Relaxed point defects in CN2Se2S2O3F3 (P21/c)

Each is one defect in a periodic cell, named by the atoms that it adds and removes. Nearby atoms may have rearranged, and its site needn't be the most stable one. Unless it was free, the lattice is the bulk crystal's, which may come from another functional.

Br in place of one Se atom (BrC8F24N16O24S16Se15, charge +1), loosely relaxed in r2SCAN+rVV10:
104
Lattice="-8.3585 0 8.7041 8.6059 0 8.7833 -8.4822 10.6211 -0.0396" pbc="T T T"
O -2.291 3.555 1.027
F -0.056 0.768 1.206
F -4.788 5.32 1.242
N -5.344 8.55 1.839
C -3.686 5.547 1.98
S -2.808 3.958 2.315
C -0.445 0.202 2.372
O -3.826 3.119 2.891
Se -7.518 6.253 2.916
F -1.247 1.082 3.007
F 0.657 0.004 3.122
F -4.069 6.119 3.144
S -4.724 9.245 3.089
O -1.754 4.37 3.254
O -10.251 8.825 3.334
Se -6.874 4.21 3.994
Br -1.528 6.279 4.95
O 1.839 1.823 5.209
F -9.09 10.618 5.523
S -3.637 1.348 5.623
F -4.231 4.54 5.588
O -6.53 6.346 5.554
F -7.156 9.591 5.664
N -12.216 10.421 5.731
N -3.709 10.446 5.774
Se -0.619 4.044 5.924
O -4.423 7.532 5.901
N -9.529 7.388 6.158
C -7.982 10.462 6.262
N -1.11 7.271 6.425
S 1.359 1.468 6.514
S -5.458 6.707 6.478
S -7.068 1.385 6.635
C -4.603 5.093 6.767
N -3.022 2.039 6.88
O 0.258 2.349 7.004
O -8.098 2.21 7.222
N -8.859 5.146 7.298
Se -11.749 9.632 7.256
Se -3.243 9.66 7.303
F -5.407 4.218 7.4
F 3.01 4.213 7.404
N -0.211 4.983 7.362
S -8.944 6.699 7.425
O 2.343 1.213 7.536
F -3.486 5.273 7.5
F -8.332 9.963 7.463
O -6 1.004 7.556
S -0.404 6.498 7.588
O -5.925 7.097 7.788
Se -2.611 1.069 8.322
Se 5.919 1.098 8.35
Se -14.148 9.513 9.109
Se -5.653 9.56 9.138
O -2.302 3.52 9.696
S -7.793 3.982 9.888
F -4.712 5.36 9.941
O -10.687 9.566 9.853
O -2.264 9.61 9.898
F 0.077 0.77 9.959
F -11.252 6.417 10.032
S 0.732 3.888 10.08
N -7.897 5.531 10.056
F -2.791 6.413 10.055
Se -4.998 0.956 10.157
Se 3.512 1.002 10.208
N 0.639 5.442 10.179
O -8.57 8.401 10.207
O -0.169 8.39 10.209
N -5.252 8.595 10.581
C -3.602 5.544 10.686
S -9.623 9.209 10.788
S -1.187 9.22 10.807
S -2.77 3.928 10.999
C -0.306 0.207 11.133
N -7.166 3.304 11.157
N 1.319 3.217 11.354
O -3.828 3.13 11.576
Se -7.401 6.316 11.551
N -4.516 0.175 11.683
N 3.965 0.202 11.728
F -1.125 1.074 11.757
S -4.629 9.278 11.841
F 0.798 0.029 11.881
O -1.701 4.284 11.928
F -3.986 6.107 11.857
O -10.086 8.797 12.088
Se -6.717 4.281 12.562
Se -1.342 6.413 13.505
O 2.009 1.792 14.114
O -6.473 6.278 14.193
F -4.161 4.519 14.302
F -8.903 10.598 14.309
S -3.459 1.371 14.353
F -6.993 9.531 14.418
Se -0.705 4.352 14.551
O -4.399 7.517 14.568
S -5.423 6.681 15.137
C -7.8 10.401 15.056
C -4.548 5.089 15.468
N -2.857 2.066 15.614
F -3.45 5.302 16.212
F -8.184 9.83 16.221
O -5.941 7.073 16.427

Br in place of one Se atom (BrC8F24N16O24S16Se15, charge -1), loosely relaxed in r2SCAN+rVV10:
104
Lattice="-8.3585 0 8.7041 8.6059 0 8.7833 -8.4822 10.6211 -0.0396" pbc="T T T"
O -2.548 3.439 0.851
F -0.058 0.777 1.23
F -4.763 5.415 1.192
N -5.312 8.57 1.783
C -3.663 5.481 1.975
S -2.945 3.794 2.197
C -0.414 0.247 2.428
O -4.079 3.052 2.717
Se -7.379 6.212 3.001
S -4.737 9.285 3.043
F -1.215 1.129 3.051
O -1.857 3.965 3.126
F 0.71 0.089 3.154
F -4.042 6.011 3.157
O -10.231 8.898 3.444
Se -6.889 4.103 4.015
Br -1.299 6.598 4.674
O 1.836 1.83 5.352
S -3.578 1.395 5.511
F -4.218 4.583 5.545
F -9.026 10.572 5.533
O -6.655 6.229 5.6
N -12.152 10.47 5.644
F -7.094 9.551 5.676
N -3.845 10.489 5.724
O -4.615 7.54 5.815
Se -0.804 4.646 5.86
N -9.518 7.341 6.2
C -7.927 10.411 6.295
S -7.049 1.333 6.537
S -5.554 6.664 6.462
S 1.359 1.42 6.652
C -4.629 5.089 6.728
N -2.997 2.116 6.766
O -8.072 2.185 7.092
O 0.294 2.209 7.213
Se -3.296 9.611 7.173
Se -11.689 9.71 7.185
F -5.427 4.167 7.317
N -8.948 5.048 7.283
N -0.097 5.248 7.331
F 3.041 4.277 7.4
N -1.607 7.515 7.424
O -5.979 0.986 7.468
F -3.555 5.284 7.502
S -8.994 6.594 7.463
F -8.314 9.844 7.462
O 2.426 1.071 7.587
O -5.981 7.04 7.789
S -0.651 6.623 8.09
Se -2.588 1.174 8.226
Se 5.887 1.02 8.307
Se -14.098 9.517 9.035
Se -5.66 9.51 9.102
O -2.226 3.619 9.635
O -10.736 9.703 9.747
F 0.099 0.833 9.888
S -7.801 3.843 9.955
S 0.871 3.927 10.033
F -4.706 5.296 9.965
N -7.819 5.402 10.004
O -2.187 9.59 9.965
Se -5.006 0.981 10.089
F -11.142 6.328 10.103
O -8.675 8.453 10.12
Se 3.494 0.955 10.154
N 0.865 5.469 10.213
F -2.864 6.466 10.155
O -0.074 8.42 10.403
N -5.227 8.536 10.541
C -3.622 5.516 10.733
S -9.687 9.307 10.686
S -1.135 9.254 10.914
C -0.311 0.266 11.046
S -2.687 3.946 10.962
N -7.235 3.215 11.267
N 1.332 3.179 11.325
O -3.67 3.06 11.536
Se -7.351 6.265 11.478
N -4.544 0.212 11.628
N 3.96 0.166 11.684
F -1.104 1.152 11.683
F 0.776 0.036 11.805
S -4.62 9.241 11.791
O -1.615 4.334 11.876
F -4.044 5.998 11.926
O -10.191 8.95 11.986
Se -6.834 4.247 12.668
Se -1.303 6.432 13.498
O 2.029 1.68 14
O -6.283 6.433 14.114
S -3.554 1.412 14.348
F -4.107 4.538 14.31
F -8.902 10.526 14.284
F -6.996 9.459 14.402
Se -0.767 4.323 14.497
O -4.187 7.554 14.635
C -7.791 10.349 15.027
S -5.291 6.754 15.126
C -4.489 5.127 15.47
N -2.889 2.043 15.608
F -3.384 5.299 16.223
F -8.16 9.828 16.214
O -5.823 7.154 16.407

Br in place of one Se atom (BrC8F24N16O24S16Se15, atomic moments summing to 0.7 μB), loosely relaxed in r2SCAN+rVV10:
104
Lattice="-8.3585 0 8.7041 8.6059 0 8.7833 -8.4822 10.6211 -0.0396" pbc="T T T"
O -2.351 3.525 1.018
F -0.041 0.768 1.206
F -4.794 5.338 1.25
N -5.337 8.548 1.825
C -3.683 5.537 1.987
S -2.838 3.931 2.316
C -0.427 0.223 2.382
O -3.892 3.113 2.873
F -1.226 1.108 3.008
Se -7.466 6.258 2.963
F 0.676 0.03 3.131
S -4.719 9.243 3.076
F -4.058 6.119 3.15
O -1.788 4.3 3.259
O -10.247 8.863 3.363
Se -6.879 4.191 4.027
Br -1.561 6.255 5.029
O 1.823 1.814 5.295
F -9.067 10.59 5.544
S -3.671 1.354 5.608
F -4.248 4.562 5.584
O -6.572 6.334 5.581
F -7.137 9.562 5.696
N -12.225 10.424 5.712
N -3.717 10.455 5.781
O -4.483 7.555 5.899
Se -0.629 4.049 6.047
N -9.54 7.387 6.156
C -7.969 10.428 6.301
S -5.492 6.712 6.491
N -1.139 7.281 6.506
S -7.103 1.36 6.597
S 1.359 1.431 6.595
C -4.621 5.105 6.766
N -3.083 2.051 6.87
O 0.268 2.269 7.142
O -8.146 2.187 7.154
Se -11.757 9.637 7.239
N -8.925 5.123 7.268
Se -3.237 9.665 7.305
F -5.425 4.218 7.389
F 3.016 4.232 7.415
S -8.984 6.673 7.426
O -6.044 1.002 7.535
N -0.264 5.006 7.493
F -3.513 5.286 7.506
F -8.34 9.901 7.485
O 2.374 1.141 7.586
S -0.459 6.515 7.691
O -5.947 7.093 7.807
Se -2.639 1.084 8.305
Se 5.915 1.113 8.365
Se -14.15 9.506 9.093
Se -5.64 9.558 9.143
O -2.239 3.54 9.666
S -7.742 3.994 9.784
O -10.742 9.63 9.832
F 0.063 0.821 9.936
F -4.675 5.334 9.936
N -7.888 5.533 9.944
O -2.235 9.612 9.909
F -11.237 6.396 10.038
S 0.784 3.917 10.085
F -2.77 6.409 10.061
O -8.609 8.474 10.087
Se -5.013 0.95 10.153
Se 3.511 1.004 10.217
N 0.712 5.468 10.21
O -0.143 8.4 10.266
N -5.208 8.59 10.572
C -3.575 5.525 10.686
S -9.646 9.249 10.726
S -1.168 9.239 10.834
N -7.101 3.302 11.021
S -2.707 3.921 10.977
C -0.328 0.239 11.098
N 1.334 3.223 11.366
Se -7.394 6.337 11.459
O -3.723 3.08 11.559
N -4.524 0.173 11.678
N 3.965 0.203 11.737
F -1.141 1.104 11.735
F 0.773 0.045 11.849
S -4.609 9.274 11.839
O -1.638 4.304 11.898
F -3.959 6.078 11.859
O -10.078 8.804 12.024
Se -6.657 4.286 12.45
Se -1.339 6.437 13.485
O 1.986 1.75 14.075
O -6.444 6.333 14.214
F -4.146 4.532 14.318
F -8.929 10.554 14.289
S -3.484 1.382 14.369
F -7.014 9.499 14.403
Se -0.759 4.354 14.51
O -4.344 7.527 14.593
C -7.823 10.369 15.035
S -5.394 6.707 15.152
C -4.537 5.106 15.481
N -2.88 2.074 15.628
F -3.437 5.306 16.231
F -8.202 9.814 16.209
O -5.878 7.105 16.454

Br in place of one Se atom (BrC8F24N16O24S16Se15, charge +1), loosely relaxed in HSE06:
104
Lattice="-8.3585 0 8.7041 8.6059 0 8.7833 -8.4822 10.6211 -0.0396" pbc="T T T"
O -2.266 3.529 1.067
F -0.079 0.749 1.225
F -4.759 5.29 1.248
N -5.332 8.572 1.844
C -3.663 5.521 1.974
S -2.797 3.945 2.332
C -0.459 0.174 2.375
O -3.815 3.114 2.893
Se -7.516 6.241 2.942
F -1.255 1.033 3.021
F -4.038 6.105 3.122
S -4.714 9.263 3.075
F -7.845 10.588 3.072
O -1.763 4.356 3.272
Se -6.894 4.228 3.999
Br -1.503 6.243 4.978
O 1.86 1.863 5.232
O -6.576 1.815 5.374
O -6.506 6.353 5.537
F -0.585 0.037 5.562
S -3.656 1.323 5.642
F -4.25 4.552 5.611
F -7.137 9.658 5.646
N -12.232 10.415 5.753
N -3.72 10.439 5.803
Se -0.598 4.053 5.917
O -4.42 7.534 5.903
N -9.508 7.372 6.148
C -7.965 10.506 6.251
N -1.092 7.221 6.444
S 1.355 1.506 6.515
S -5.454 6.718 6.464
S -7.066 1.395 6.653
C -4.613 5.115 6.774
N -3.046 2.006 6.883
O 0.253 2.384 6.967
O -8.093 2.21 7.228
N -8.851 5.157 7.269
Se -11.764 9.634 7.271
Se -3.247 9.666 7.325
F -5.414 4.26 7.417
F 2.996 4.257 7.409
N -0.187 4.978 7.357
S -8.929 6.691 7.401
F -8.303 10.001 7.439
O 2.31 1.259 7.548
F -3.504 5.299 7.498
O -6.019 1.006 7.578
S -0.39 6.471 7.596
O -5.938 7.12 7.752
Se -2.633 1.048 8.32
Se 5.908 1.088 8.348
Se -14.134 9.519 9.117
Se -5.634 9.58 9.14
O -2.293 3.487 9.742
O -10.673 9.552 9.836
S -7.802 3.996 9.895
F -4.693 5.339 9.944
O -2.252 9.606 9.88
F 0.043 0.754 9.981
F -11.232 6.37 10.016
F -2.779 6.369 10.043
Se -4.992 0.937 10.137
S 0.721 3.896 10.11
N -7.896 5.526 10.082
Se 3.527 0.997 10.185
N 0.635 5.43 10.218
O -8.577 8.394 10.207
O -0.183 8.383 10.205
N -5.247 8.626 10.58
C -3.591 5.524 10.681
S -9.628 9.193 10.773
S -1.195 9.208 10.79
S -2.779 3.915 11.019
C -0.327 0.179 11.14
N -7.178 3.334 11.157
N 1.306 3.235 11.37
O -3.843 3.134 11.58
Se -7.407 6.302 11.569
N -4.507 0.173 11.658
N 3.971 0.212 11.704
F -1.145 1.023 11.774
F -3.969 6.098 11.836
S -4.629 9.308 11.82
F 0.772 0 11.876
O -1.732 4.271 11.954
O -10.107 8.769 12.051
O -1.671 8.802 12.078
Se -6.739 4.296 12.557
Se -1.318 6.401 13.505
O -6.451 6.279 14.152
F -4.18 4.529 14.318
F -0.401 0.005 14.358
S -3.468 1.344 14.377
F -6.982 9.578 14.4
Se -0.703 4.37 14.533
O -4.403 7.517 14.55
S -5.426 6.69 15.103
C -7.785 10.423 15.052
C -4.563 5.112 15.466
N -2.869 2.04 15.615
F -3.476 5.333 16.203
F -8.158 9.84 16.2
O -5.966 7.098 16.365

Br in place of one Se atom (BrC8F24N16O24S16Se15, atomic moments summing to 0.7 μB), loosely relaxed in HSE06:
104
Lattice="-8.3585 0 8.7041 8.6059 0 8.7833 -8.4822 10.6211 -0.0396" pbc="T T T"
O -2.334 3.497 1.058
F -0.072 0.754 1.225
F -4.768 5.315 1.253
N -5.328 8.564 1.834
C -3.664 5.516 1.98
S -2.838 3.917 2.333
C -0.448 0.201 2.386
O -3.895 3.113 2.873
F -1.244 1.066 3.021
Se -7.465 6.257 2.99
F 0.65 0.004 3.124
F -4.029 6.108 3.127
S -4.714 9.26 3.063
O -1.809 4.285 3.279
O -10.274 8.84 3.325
Se -6.898 4.215 4.018
Br -1.54 6.23 5.072
O 1.847 1.855 5.338
F -0.563 0.02 5.591
S -3.696 1.323 5.629
F -4.276 4.576 5.606
O -6.556 6.348 5.566
F -7.121 9.632 5.678
N -12.239 10.412 5.74
N -3.73 10.451 5.808
O -4.485 7.561 5.9
Se -0.639 4.07 6.067
N -9.527 7.363 6.149
C -7.951 10.475 6.295
S -5.494 6.728 6.478
N -1.134 7.252 6.532
S -7.102 1.369 6.615
S 1.356 1.468 6.616
C -4.64 5.128 6.771
N -3.115 2.016 6.875
O 0.271 2.303 7.133
O -8.146 2.184 7.156
N -8.92 5.125 7.243
Se -11.767 9.641 7.262
Se -3.244 9.674 7.324
F -5.442 4.264 7.404
F 3 4.273 7.423
S -8.979 6.655 7.405
N -0.236 5.022 7.505
F -3.539 5.313 7.502
F -8.311 9.935 7.463
O -6.067 1.006 7.562
O 2.352 1.169 7.608
S -0.436 6.509 7.694
O -5.966 7.121 7.772
Se -2.661 1.064 8.302
Se 5.894 1.093 8.353
Se -14.132 9.512 9.108
Se -5.625 9.582 9.143
O -2.207 3.508 9.707
S -7.755 4.002 9.776
O -10.73 9.62 9.822
F -4.642 5.301 9.936
O -2.219 9.603 9.888
F 0.03 0.803 9.965
N -7.898 5.522 9.952
F -11.219 6.353 10.022
F -2.748 6.361 10.045
Se -5.01 0.937 10.135
S 0.784 3.942 10.103
O -8.62 8.465 10.084
Se 3.519 0.998 10.19
N 0.716 5.473 10.246
O -0.148 8.399 10.268
N -5.203 8.621 10.568
C -3.55 5.498 10.676
S -9.652 9.23 10.715
S -1.174 9.229 10.821
N -7.097 3.317 10.987
S -2.697 3.905 10.992
C -0.346 0.208 11.111
N 1.328 3.25 11.366
Se -7.385 6.31 11.456
O -3.716 3.075 11.558
N -4.519 0.17 11.652
N 3.972 0.209 11.705
F 0.751 0.009 11.847
F -1.157 1.047 11.762
F -3.93 6.061 11.833
S -4.606 9.301 11.815
O -1.651 4.291 11.919
O -10.099 8.771 11.99
Se -6.649 4.279 12.414
Se -1.322 6.424 13.483
O 2.01 1.775 14.12
O -6.416 6.335 14.173
F -4.167 4.537 14.336
F -8.905 10.579 14.296
S -3.501 1.358 14.387
F -6.998 9.542 14.387
Se -0.751 4.368 14.49
O -4.34 7.522 14.578
C -7.805 10.388 15.03
S -5.392 6.714 15.119
C -4.554 5.124 15.48
N -2.896 2.048 15.625
F -3.463 5.329 16.223
F -8.172 9.821 16.188
O -5.9 7.13 16.393

Br in place of one Se atom (BrC8F24N16O24S16Se15, charge -1), loosely relaxed in HSE06:
104
Lattice="-8.3585 0 8.7041 8.6059 0 8.7833 -8.4822 10.6211 -0.0396" pbc="T T T"
O -2.537 3.403 0.889
F -4.733 5.395 1.193
F -0.09 0.767 1.251
N -5.299 8.6 1.785
C -3.645 5.459 1.972
S -2.957 3.773 2.213
C -0.438 0.221 2.43
O -4.095 3.051 2.715
Se -7.379 6.19 3.03
S -4.73 9.309 3.029
F 0.679 0.053 3.144
F -1.235 1.081 3.065
F -4.019 6.002 3.137
O -1.889 3.94 3.151
O -10.265 8.868 3.397
Se -6.908 4.109 4.026
Br -1.305 6.582 4.649
O 1.862 1.854 5.392
S -3.592 1.38 5.532
F -8.998 10.597 5.543
F -4.241 4.596 5.558
O -6.644 6.234 5.579
F -7.072 9.594 5.657
N -12.161 10.474 5.67
Se -0.793 4.676 5.821
O -4.625 7.543 5.807
N -3.815 10.478 5.753
N -9.5 7.315 6.195
C -7.903 10.431 6.289
S -5.561 6.675 6.444
S -7.049 1.345 6.557
S 1.367 1.43 6.668
C -4.65 5.109 6.726
N -3.02 2.09 6.774
O -8.074 2.183 7.098
O 0.302 2.204 7.218
Se -3.272 9.625 7.209
Se -11.703 9.722 7.206
F -5.451 4.207 7.316
N -8.945 5.044 7.258
N -0.093 5.254 7.284
F 3.023 4.333 7.414
S -8.986 6.571 7.442
N -1.594 7.485 7.436
F -8.276 9.851 7.44
O -5.999 0.996 7.492
F -3.584 5.301 7.494
O 2.415 1.075 7.605
O -6.005 7.061 7.749
S -0.604 6.62 8.053
Se -2.609 1.154 8.223
Se 5.878 1.008 8.307
Se -14.083 9.534 9.04
Se -5.628 9.524 9.1
O -2.198 3.588 9.675
O -10.721 9.702 9.73
F 0.072 0.816 9.915
O -2.177 9.587 9.94
S -7.827 3.869 10.003
F -4.679 5.264 9.967
N -7.832 5.407 10.026
Se 3.513 0.943 10.128
Se -4.996 0.971 10.069
S 0.87 3.938 10.067
F -11.117 6.279 10.099
F -2.846 6.419 10.138
O -8.687 8.45 10.114
N 0.864 5.46 10.248
O -0.091 8.413 10.393
N -5.204 8.568 10.542
C -3.602 5.492 10.725
S -9.695 9.295 10.672
S -1.147 9.237 10.892
S -2.68 3.93 10.978
C -0.327 0.239 11.057
N 1.324 3.193 11.342
N -7.272 3.252 11.304
O -3.663 3.056 11.539
Se -7.34 6.274 11.48
N -4.54 0.216 11.606
N 3.973 0.169 11.657
F -1.114 1.104 11.705
F 0.755 0.001 11.804
S -4.606 9.264 11.777
O -1.628 4.323 11.897
F -4.017 5.984 11.901
O -10.217 8.921 11.948
Se -6.873 4.29 12.69
Se -1.274 6.413 13.499
O 2.048 1.71 14.044
O -6.269 6.455 14.095
F -4.134 4.556 14.331
F -8.88 10.56 14.285
S -3.553 1.384 14.366
F -6.986 9.502 14.38
Se -0.76 4.327 14.478
O -4.189 7.562 14.622
C -7.776 10.37 15.016
S -5.292 6.779 15.105
C -4.51 5.159 15.472
N -2.9 2.015 15.611
F -3.412 5.339 16.214
F -8.136 9.837 16.187
O -5.834 7.194 16.362

One interstitial H atom (C8F24HN16O24S16Se16, charge +1), loosely relaxed in r2SCAN+rVV10:
105
Lattice="-8.3585 0 8.7041 8.6059 0 8.7833 -8.4822 10.6211 -0.0396" pbc="T T T"
O -2.21 3.605 1.011
F -0.062 0.787 1.211
F -4.772 5.309 1.249
N -5.353 8.539 1.843
C -3.668 5.535 1.98
S -2.766 3.959 2.299
C -0.446 0.209 2.373
O -3.778 3.083 2.823
Se -7.513 6.23 2.878
F -1.254 1.076 3.016
F 0.659 0.012 3.116
F -4.046 6.099 3.15
S -4.724 9.227 3.093
O -1.741 4.361 3.263
Se -6.886 4.196 3.964
Se -1.452 6.388 4.919
O 1.877 1.796 5.26
O -6.585 1.853 5.382
O -6.541 6.345 5.513
F -9.03 10.604 5.516
S -3.631 1.338 5.61
F -4.268 4.521 5.613
F -7.123 9.528 5.615
N -12.227 10.413 5.72
N -3.655 10.428 5.747
Se -0.904 4.295 5.897
O -4.44 7.52 5.938
N -9.577 7.467 5.991
C -7.919 10.41 6.247
N -1.055 7.312 6.382
S -5.497 6.695 6.472
S 1.427 1.393 6.578
S -7.047 1.444 6.688
C -4.66 5.081 6.782
N -3.006 2.022 6.866
O 0.405 2.227 7.168
Se -11.761 9.624 7.246
O -8.059 2.28 7.293
N -8.87 5.303 7.272
S -8.98 6.859 7.284
Se -3.2 9.662 7.285
F -5.475 4.209 7.406
N -0.446 5.027 7.445
F -8.292 9.858 7.429
O 2.509 1.024 7.483
F 3.093 4.173 7.489
F -3.561 5.27 7.537
O -5.974 1.041 7.593
S -0.501 6.571 7.647
O -6.002 7.079 7.771
Se -2.587 1.059 8.305
Se 5.929 1.122 8.326
Se -14.157 9.516 9.121
Se -5.622 9.541 9.092
O -2.332 3.496 9.709
H -8.188 6.452 9.747
O -10.68 9.481 9.829
F 0.123 0.664 9.927
S -7.8 4.153 9.945
O -2.243 9.611 9.873
F -4.759 5.307 9.985
F -11.241 6.417 10.03
S 0.693 3.855 10.054
F -2.853 6.386 10.101
Se -4.979 0.95 10.177
Se 3.509 0.989 10.159
N 0.62 5.412 10.156
O -8.577 8.288 10.177
O -0.147 8.397 10.215
N -7.781 5.71 10.34
N -5.229 8.579 10.543
C -3.65 5.501 10.727
S -9.617 9.124 10.755
S -1.178 9.224 10.795
S -2.792 3.891 11.018
C -0.272 0.107 11.094
N -7.252 3.379 11.142
N 1.29 3.196 11.333
O -3.827 3.071 11.603
N -4.49 0.153 11.693
N 3.955 0.202 11.693
F -1.097 0.971 11.711
S -4.627 9.276 11.802
F -7.663 10.538 11.819
O -1.716 4.253 11.94
F -4.037 6.053 11.903
Se -7.304 6.362 12.009
O -10.064 8.723 12.066
O -1.656 8.814 12.096
Se -6.803 4.139 12.708
Se -1.36 6.399 13.394
S -3.443 1.353 14.323
F -4.155 4.506 14.344
F -0.388 0.052 14.361
O -6.542 6.175 14.367
F -6.969 9.596 14.476
Se -0.709 4.411 14.569
O -4.479 7.481 14.555
C -7.788 10.469 15.097
S -5.429 6.635 15.227
C -4.512 5.063 15.523
N -2.854 2.069 15.578
F -3.392 5.311 16.225
F -8.201 9.897 16.25
O -5.874 7.044 16.533

One interstitial H atom (C8F24HN16O24S16Se16, charge -1), loosely relaxed in r2SCAN+rVV10:
105
Lattice="-8.3585 0 8.7041 8.6059 0 8.7833 -8.4822 10.6211 -0.0396" pbc="T T T"
O -2.396 3.488 0.956
F -0.184 0.785 1.223
F -4.763 5.361 1.174
C -3.676 5.51 1.952
S -2.876 3.883 2.259
C -0.564 0.228 2.396
O -3.947 3.09 2.81
Se -7.456 6.329 2.894
F -1.409 1.091 3.003
F -4.068 6.07 3.117
F 0.519 0.074 3.165
O -1.817 4.219 3.205
S -4.942 9.159 3.194
Se -6.869 4.245 3.926
Se -1.45 6.362 4.786
O 1.873 1.764 5.358
S -3.685 1.39 5.626
F -4.252 4.473 5.601
O -6.51 6.311 5.562
F -9.039 10.617 5.6
F -7.145 9.524 5.716
N -12.26 10.466 5.66
Se -0.829 4.293 5.829
N -3.743 10.337 5.755
O -4.382 7.446 5.949
N -1.031 7.333 6.223
N -9.457 7.409 6.203
C -7.941 10.41 6.346
S -5.442 6.641 6.502
S -7.221 1.442 6.614
S 1.425 1.38 6.675
C -4.625 5.015 6.785
N -3.06 2.056 6.886
O -8.345 2.21 7.107
Se -11.701 9.599 7.125
O 0.431 2.232 7.28
N -8.855 5.121 7.28
Se -3.265 9.61 7.305
F -5.45 4.148 7.4
F 3.108 4.189 7.427
N -0.363 5.093 7.353
F -3.519 5.174 7.534
S -0.438 6.643 7.488
S -8.903 6.67 7.458
F -8.321 9.861 7.522
O 2.509 0.988 7.573
O -6.189 1.179 7.596
O -5.917 7.028 7.81
Se -2.599 1.028 8.297
Se 5.864 1.086 8.292
Se -5.659 9.499 9.144
Se -14.295 9.575 9.195
O -2.244 3.511 9.753
O -10.573 9.439 9.828
S -7.798 3.905 9.941
O -2.348 9.61 9.912
F 0.083 0.788 9.966
S 0.761 4.012 9.987
F -4.71 5.257 10.006
F -2.839 6.398 10.019
H -12.294 8.539 9.988
N -7.865 5.455 10.104
N 0.705 5.562 10.131
F -11.179 6.363 10.051
Se 3.453 0.971 10.153
O -8.407 8.41 10.247
Se -5.018 0.939 10.293
O -0.28 8.374 10.288
N -13.263 8.54 10.333
N -5.255 8.581 10.618
C -3.59 5.517 10.711
S -9.512 9.167 10.791
S -1.289 9.235 10.848
C -0.296 0.214 11.13
S -2.672 3.956 11.055
N -7.223 3.187 11.197
N 1.326 3.3 11.253
Se -7.393 6.217 11.649
N 3.888 0.237 11.715
F -1.17 1.04 11.733
O -3.646 3.149 11.74
N -4.623 0.156 11.792
F 0.799 0.1 11.907
O -1.568 4.416 11.901
F -3.96 6.112 11.868
S -4.68 9.316 11.869
O -9.969 8.758 12.094
O -1.773 8.872 12.16
Se -6.782 4.13 12.651
Se -1.289 6.483 13.52
O 1.868 1.829 14.091
O -6.462 6.216 14.235
S -3.536 1.257 14.29
F -4.107 4.481 14.295
F -8.936 10.502 14.288
Se -0.705 4.384 14.503
O -4.375 7.455 14.481
F -6.969 9.558 14.47
S -5.378 6.645 15.122
C -7.839 10.397 15.064
N -2.923 1.996 15.524
C -4.482 5.068 15.454
F -3.367 5.309 16.175
F -8.22 9.836 16.238
O -5.827 7.056 16.426

One interstitial H atom (C8F24HN16O24S16Se16, atomic moments summing to 0.7 μB), loosely relaxed in r2SCAN+rVV10:
105
Lattice="-8.3585 0 8.7041 8.6059 0 8.7833 -8.4822 10.6211 -0.0396" pbc="T T T"
O -2.399 3.492 0.964
F -0.104 0.765 1.227
F -4.803 5.329 1.21
C -3.703 5.497 1.966
S -2.868 3.885 2.271
C -0.491 0.216 2.402
O -3.916 3.076 2.843
Se -7.509 6.291 2.9
F -1.313 1.093 3.016
F -4.081 6.066 3.133
F 0.602 0.042 3.162
O -1.801 4.247 3.199
S -4.879 9.305 3.237
O -10.298 8.844 3.378
Se -6.882 4.216 3.919
Se -1.454 6.374 4.793
O 1.844 1.765 5.359
O -6.551 6.315 5.531
S -3.654 1.401 5.598
F -4.259 4.512 5.566
F -9.059 10.587 5.585
F -7.159 9.503 5.704
N -12.216 10.468 5.684
Se -0.81 4.312 5.82
N -3.743 10.427 5.774
O -4.44 7.494 5.878
N -1.041 7.346 6.23
N -9.528 7.367 6.189
C -7.956 10.388 6.331
S -5.478 6.675 6.455
S -7.137 1.378 6.623
S 1.39 1.369 6.671
C -4.635 5.061 6.747
N -3.043 2.075 6.869
O -8.206 2.179 7.172
Se -11.721 9.666 7.181
O 0.367 2.196 7.265
N -8.846 5.104 7.283
N -0.353 5.105 7.349
Se -3.262 9.637 7.296
F -5.447 4.185 7.369
F 3.087 4.208 7.424
S -8.935 6.652 7.441
F -3.527 5.236 7.491
S -0.443 6.654 7.492
F -8.343 9.837 7.507
O -6.079 1.043 7.57
O 2.468 0.994 7.581
O -5.943 7.065 7.765
Se -2.578 1.088 8.276
Se 5.884 1.076 8.357
Se -14.174 9.549 9.128
Se -5.661 9.509 9.134
O -2.275 3.503 9.699
O -10.644 9.459 9.783
F 0.023 0.786 9.947
O -2.277 9.581 9.916
S -7.78 3.925 9.975
S 0.724 3.975 9.993
F -4.722 5.28 9.971
F -11.233 6.365 10.042
F -2.83 6.384 10.027
N -7.862 5.474 10.127
N 0.645 5.523 10.142
H -12.291 8.464 10.121
Se -5.034 0.974 10.175
Se 3.464 0.959 10.183
O -8.483 8.407 10.207
O -0.181 8.387 10.29
N -13.281 8.56 10.425
N -5.245 8.555 10.584
C -3.605 5.506 10.69
S -9.58 9.167 10.751
S -1.214 9.223 10.852
S -2.721 3.919 11.008
C -0.352 0.205 11.109
N -7.188 3.218 11.232
N 1.307 3.264 11.252
O -3.727 3.097 11.633
N 3.915 0.188 11.723
N -4.676 0.253 11.745
F -1.221 1.029 11.724
Se -7.393 6.248 11.663
S -4.655 9.26 11.842
F 0.745 0.074 11.879
O -1.633 4.327 11.897
F -3.974 6.08 11.859
O -10.073 8.75 12.039
Se -6.764 4.176 12.678
Se -1.331 6.42 13.514
O 1.953 1.778 14.106
F -4.108 4.528 14.309
O -6.428 6.3 14.271
F -8.921 10.52 14.299
S -3.526 1.355 14.371
F -6.98 9.515 14.436
Se -0.696 4.344 14.521
O -4.336 7.518 14.591
C -7.819 10.368 15.057
S -5.354 6.685 15.185
C -4.481 5.088 15.483
N -2.905 2.043 15.624
F -3.369 5.292 16.216
F -8.195 9.801 16.228
O -5.813 7.072 16.496
